Relaxed surfaces of Hg3PbSn2NaK5 (C2/m)

Miller indices refer to the conventional cell with roughly a = 9.0 Å, b = 15.5 Å, c = 11.7 Å, beta = 90.0°. A slab's termination, or an adsorbate's site, needn't be the most stable one. Unless it was free, the lattice is the bulk crystal's, which may come from another functional.

A (001) slab (6 Hg, 10 K, 2 Na, 2 Pb and 4 Sn atoms), relaxed in r2SCAN+rVV10:
24
Lattice="8.9451 0 0 -4.4725 7.7542 0 0 0 25.1332" pbc="T T F"
K 2.993 0 7.671
K 7.446 2.57 7.742
K 2.973 5.184 7.742
Pb 5.94 0 9.724
Sn 1.5 2.566 9.681
Sn -2.973 5.188 9.681
Hg 0.106 0 9.776
Hg 4.427 2.627 9.764
Hg -0.046 5.127 9.764
Na 3.104 0 11.319
K 7.4 2.501 11.66
K 2.928 5.253 11.66
K 1.545 2.501 13.473
K -2.928 5.253 13.473
Na 5.841 0 13.814
Pb 3.005 0 15.409
Hg 8.839 0 15.357
Hg 4.518 2.627 15.369
Hg 0.046 5.127 15.369
Sn 7.445 2.566 15.452
Sn 2.973 5.188 15.452
K 1.499 2.57 17.391
K -2.973 5.184 17.391
K 5.952 0 17.462

A (001) slab (6 Hg, 10 K, 2 Na, 2 Pb and 4 Sn atoms), relaxed in r2SCAN+rVV10:
24
Lattice="8.9451 0 0 -4.4725 7.7542 0 0 0 25.4376" pbc="T T F"
K 1.502 2.574 7.694
K -2.971 5.18 7.694
Na 5.945 0 8.215
Pb 2.994 0 9.717
Hg 8.872 0 9.663
Hg 4.509 2.613 9.67
Sn 7.45 2.572 9.717
Hg 0.036 5.141 9.67
Sn 2.977 5.182 9.717
K 1.491 2.588 11.613
K 5.964 5.167 11.613
K 5.97 0 11.696
K 2.978 0 13.741
K -1.488 2.588 13.825
K 2.984 5.167 13.825
Pb 5.954 0 15.72
Sn 1.498 2.572 15.721
Sn -2.974 5.182 15.721
Hg 0.076 0 15.775
Hg 4.439 2.613 15.768
Hg -0.033 5.141 15.768
Na 3.003 0 17.222
K 7.446 2.574 17.743
K 2.974 5.18 17.743
